Relaxed point defects in TiO2N4B4 (P-1)

Each is one defect in a periodic cell, named by the atoms that it adds and removes. Nearby atoms may have rearranged, and its site needn't be the most stable one. Unless it was free, the lattice is the bulk crystal's, which may come from another functional.

One N vacancy (B72N71O36Ti18), relaxed in r2SCAN:
197
Lattice="6.2013 6.5351 -0.1545 8.7277 -6.5667 0.0791 -3.6444 6.9504 -21.1356" pbc="T T T"
O 8.886 8.098 -20.66
O 1.001 10.299 -20.66
O 5.975 10.29 -20.675
O 3.069 12.478 -20.71
O 4.75 3.74 -20.559
O 1.841 5.931 -20.577
O 6.818 5.919 -20.61
O -1.064 8.123 -20.607
O 3.909 8.109 -20.628
Ti 4.526 11.399 -20.051
Ti 8.275 4.837 -19.957
Ti 0.391 7.041 -19.952
Ti 5.365 7.021 -19.979
Ti 10.342 7.016 -20.008
Ti 2.459 9.219 -20.005
Ti 7.43 9.2 -20.03
Ti 6.207 2.659 -19.906
Ti 3.296 4.843 -19.929
O 6.406 8.131 -18.959
O 3.496 10.331 -18.98
O 2.268 3.777 -18.857
O 7.247 3.767 -18.884
O 4.339 5.95 -18.911
O 9.318 5.943 -18.938
O -0.643 5.982 -18.865
O 1.43 8.151 -18.929
O 5.184 1.589 -18.831
B 2.993 10.594 -15.976
B 6.749 4.036 -15.869
B 9.226 4.029 -15.873
N 5.501 4.759 -15.862
N 7.991 4.756 -15.864
N 10.479 4.75 -15.895
B 0.504 6.215 -15.882
B 2.992 6.216 -15.872
B 5.489 6.215 -15.885
B 7.988 6.215 -15.893
B 10.481 6.201 -15.921
N 6.737 6.942 -15.898
N 9.241 6.94 -15.898
N 1.711 6.957 -15.891
N 4.233 6.95 -15.871
B 1.757 8.411 -15.933
B 4.238 8.398 -15.916
B 6.731 8.393 -15.939
N 2.993 9.14 -15.933
N 5.481 9.131 -15.933
B 6.778 -0.336 -15.785
N 5.559 0.398 -15.79
B 3.018 1.858 -15.784
B 5.499 1.852 -15.828
B 7.989 1.873 -15.832
N 9.224 2.549 -15.845
N 1.77 2.594 -15.792
N 4.266 2.583 -15.807
N 6.758 2.554 -15.839
B -0.723 4.033 -15.818
B 1.769 4.043 -15.836
B 4.256 4.037 -15.84
N -1.945 4.806 -15.82
N 0.502 4.794 -15.843
N 3.004 4.773 -15.835
N 4.26 8.47 -12.454
N 6.748 8.464 -12.464
B 3.016 9.204 -12.458
B 5.503 9.198 -12.468
N 8.011 1.914 -12.362
N 10.499 1.908 -12.369
B 6.765 2.648 -12.356
B 9.255 2.643 -12.369
N -0.704 4.115 -12.352
N 1.784 4.11 -12.36
N 4.272 4.104 -12.371
N 6.76 4.099 -12.386
N 9.249 4.094 -12.401
N 11.737 4.089 -12.414
B 0.54 4.843 -12.364
B 3.028 4.838 -12.373
B 5.515 4.833 -12.385
B 8.004 4.828 -12.399
B 10.492 4.823 -12.413
N 0.534 6.295 -12.404
N 3.022 6.29 -12.408
N 5.51 6.284 -12.416
N 7.998 6.279 -12.429
B 1.778 7.024 -12.412
B 4.266 7.018 -12.42
B 6.753 7.013 -12.43
B 6.779 -1.719 -12.274
N 4.285 -0.261 -12.292
N 6.773 -0.266 -12.313
B 3.04 0.473 -12.291
B 5.528 0.468 -12.308
B 8.017 0.462 -12.323
N 3.035 1.924 -12.323
N 5.523 1.919 -12.343
B 1.79 2.658 -12.324
B 4.277 2.653 -12.339
N 10.517 4.931 -8.952
B 8.024 6.388 -8.958
N 4.291 7.127 -8.96
N 6.779 7.122 -8.972
B 4.285 8.579 -8.981
N 8.042 0.571 -8.858
N 10.53 0.566 -8.87
B 3.06 2.033 -8.851
B 5.548 2.028 -8.864
B 8.036 2.023 -8.877
B 10.525 2.017 -8.89
N 11.768 2.746 -8.917
N -0.673 2.772 -8.853
N 1.815 2.767 -8.865
N 4.303 2.762 -8.879
N 6.792 2.756 -8.892
N 9.28 2.751 -8.905
B 1.81 4.219 -8.886
B 4.298 4.213 -8.898
B 6.786 4.208 -8.911
B 9.274 4.203 -8.924
N 3.053 4.947 -8.913
N 5.541 4.942 -8.926
N 8.029 4.937 -8.939
N 0.565 4.952 -8.902
B 3.047 6.399 -8.933
B 5.535 6.394 -8.946
B 5.561 -2.338 -8.782
B 8.049 -2.343 -8.795
N 6.804 -1.609 -8.81
B 4.31 -0.152 -8.817
B 6.799 -0.157 -8.83
B 9.287 -0.163 -8.843
N 3.066 0.582 -8.831
N 5.554 0.576 -8.845
B 0.572 2.039 -8.838
N 6.793 4.277 -5.455
N 9.281 4.273 -5.466
B 5.548 5.012 -5.453
B 8.036 5.006 -5.468
N 5.542 6.463 -5.482
B 4.297 7.197 -5.484
N 4.317 -0.082 -5.353
N 6.805 -0.088 -5.369
N 9.293 -0.093 -5.378
N 11.782 -0.099 -5.395
B 5.561 0.646 -5.369
B 8.049 0.641 -5.38
B 10.537 0.635 -5.395
B 3.072 0.652 -5.355
N 0.579 2.108 -5.377
N 3.067 2.103 -5.392
N 5.555 2.097 -5.402
N 8.044 2.093 -5.417
N 10.532 2.087 -5.427
N 13.02 2.082 -5.442
B 1.822 2.836 -5.395
B 4.311 2.832 -5.404
B 6.799 2.826 -5.42
B 9.287 2.822 -5.428
B 11.775 2.815 -5.445
N 1.816 4.287 -5.43
N 4.305 4.284 -5.441
B 3.059 5.017 -5.443
B 8.062 -3.724 -5.3
N 5.568 -2.269 -5.325
N 8.056 -2.273 -5.337
B 4.323 -1.534 -5.323
B 6.811 -1.54 -5.338
B 9.3 -1.545 -5.349
N 1.829 -0.078 -5.344
B 0.585 0.656 -5.345
O 7.544 1.114 -2.162
O 12.521 1.102 -2.193
O 4.638 3.295 -2.192
O 9.609 3.293 -2.212
O 6.704 5.474 -2.243
O 8.386 -3.256 -2.091
O 5.474 -1.063 -2.111
O 10.452 -1.074 -2.142
O 2.572 1.115 -2.14
Ti 8.584 2.223 -1.159
Ti 5.673 4.407 -1.19
Ti 4.451 -2.134 -1.056
Ti 9.426 -2.145 -1.089
Ti 1.54 0.049 -1.086
Ti 6.517 0.044 -1.11
Ti 11.493 0.034 -1.14
Ti 3.607 2.228 -1.139
Ti 7.36 -4.323 -1.037
O 12.949 -1.052 -0.474
O 5.064 1.147 -0.465
O 10.041 1.14 -0.495
O 7.13 3.326 -0.515
O 8.816 -5.41 -0.37
O 5.905 -3.219 -0.394
O 10.881 -3.231 -0.423
O 2.996 -1.031 -0.409
O 7.972 -1.041 -0.446
